Relaxed structures: Fm-3m Al(100) on F-43m GaAs(100)

4 cells of Al(100) on 2 of GaAs(100), with [01-1] along [001]; the film is strained by +0.4% and +0.4% in the plane and −0.4% along its normal. The learned potential PET-MAD placed the film on the substrate, for up to three pairs of terminations. DFT then relaxed up to 6 Å on each side of the interface, with the rest of the substrate held and the rest of the film rigid, and the same atoms of each slab alone.

The interface (Al24As16Ga16), relaxed in r2SCAN+rVV10:
56
Lattice="3.9949 3.9949 0 -3.9949 3.9949 0 0 0 46.08" pbc="T T F"
Ga -3.994 3.994 6.709
As -0.006 2.286 6.804
As -0.003 5.702 6.804
Ga 1.994 1.995 8.312
Ga 1.993 5.991 8.311
As -2 3.992 9.759
As 1.999 3.991 9.758
Ga 0 0 11.166
Ga 0 3.995 11.166
As 0 1.998 12.579
As 0 5.992 12.579
Ga -1.997 1.997 13.991
Ga 1.998 1.998 13.991
As -1.998 3.995 15.404
As 1.997 3.995 15.404
Ga 0 0 16.816
Ga 0 3.995 16.816
As 0 1.998 18.229
As 0 5.992 18.229
Ga -1.997 1.997 19.641
Ga 1.998 1.998 19.641
As -1.998 3.995 21.053
As 1.997 3.995 21.053
Ga 0 3.997 22.445
Ga 0 0.002 22.475
As -0.001 2.023 23.866
As -0.001 5.972 23.866
Ga -1.998 2.002 25.283
Ga 1.996 2.002 25.283
As -2.253 4 26.694
As 2.248 4 26.694
Ga -0.003 4.001 27.635
Al -2.159 4.003 29.281
Al 2.153 4.003 29.281
Al -0.003 2.081 29.461
Al -0.003 5.923 29.46
Al -2.001 2.006 31.345
Al 1.995 2.006 31.345
Al -0.003 0.008 31.391
Al -0.003 4.003 31.406
Al -1.99 4.004 33.424
Al 1.984 4.004 33.424
Al -0.003 1.997 33.468
Al -0.003 6.01 33.468
Al -0.003 0.009 35.467
Al -2 2.006 35.467
Al 1.995 2.006 35.467
Al -0.003 4.003 35.467
Al -0.003 2.005 37.473
Al -2 4.002 37.473
Al 1.995 4.002 37.473
Al -0.003 6 37.473
Al -0.002 0.006 39.495
Al -1.999 2.004 39.495
Al 1.996 2.004 39.495
Al -0.002 4.001 39.495

The strained slab of Fm-3m Al(100) alone (Al24), relaxed in r2SCAN+rVV10:
24
Lattice="3.9949 3.9949 0 -3.9949 3.9949 0 0 0 24" pbc="T T F"
Al -0.002 2.007 6.85
Al -1.999 4.005 6.85
Al 1.996 4.005 6.85
Al -0.002 6.002 6.85
Al -0.002 0.01 8.877
Al -2 2.007 8.877
Al 1.995 2.007 8.877
Al -0.002 4.005 8.877
Al -0.002 2.007 10.943
Al -2 4.004 10.943
Al 1.995 4.004 10.943
Al -0.002 6.002 10.943
Al -0.003 0.01 13.007
Al -2 2.007 13.007
Al 1.995 2.007 13.007
Al -0.003 4.005 13.007
Al -0.003 2.006 15.013
Al -2 4.003 15.013
Al 1.995 4.003 15.013
Al -0.003 6.001 15.013
Al -0.001 0.007 17.035
Al -1.999 2.005 17.035
Al 1.996 2.005 17.035
Al -0.002 4.002 17.035

The interface (Al24As16Ga16), relaxed in r2SCAN+rVV10:
56
Lattice="3.9949 3.9949 0 -3.9949 3.9949 0 0 0 48" pbc="T T F"
As 0.002 5.972 6.962
Ga -1.498 5.989 8.747
Ga 1.494 5.989 8.753
As -1.999 3.994 10.073
As 1.998 3.991 10.075
Ga 0 0.022 11.506
Ga -0.001 3.974 11.505
As 0 1.998 12.921
As 0 5.992 12.921
Ga -1.997 1.997 14.334
Ga 1.998 1.998 14.334
As -1.998 3.995 15.746
As 1.997 3.995 15.746
Ga 0 0 17.158
Ga 0 3.995 17.158
As 0 1.998 18.571
As 0 5.992 18.571
Ga -1.997 1.997 19.983
Ga 1.998 1.998 19.983
As -1.998 3.995 21.396
As 1.997 3.995 21.396
Ga 0 0 22.808
Ga 0 3.995 22.808
As -0.001 2.009 24.169
As -0.001 5.99 24.259
Ga -1.927 2.03 25.635
Ga 1.926 2.03 25.635
As -2.056 4.024 27.054
As 2.053 4.025 27.054
Ga -0.001 4.698 28.249
Ga -0.002 7.272 28.49
As 0.002 2.287 29.428
Al 0.004 0.129 30.995
Al -1.981 2.245 31.028
Al 1.988 2.246 31.027
Al 0.003 4.371 30.986
Al 0.004 2.26 33.013
Al -1.993 4.258 32.97
Al 2.001 4.258 32.97
Al 0.004 6.268 33.078
Al 0.005 0.312 35.055
Al -2.005 2.287 35.064
Al 2.014 2.287 35.064
Al 0.005 4.251 35.057
Al 0.005 2.285 37.066
Al -1.993 4.283 37.066
Al 2.002 4.283 37.066
Al 0.005 6.28 37.066
Al 0.005 0.287 39.072
Al -1.993 2.284 39.072
Al 2.002 2.284 39.072
Al 0.005 4.282 39.072
Al 0.006 2.283 41.095
Al -1.992 4.28 41.095
Al 2.003 4.28 41.095
Al 0.006 6.278 41.095
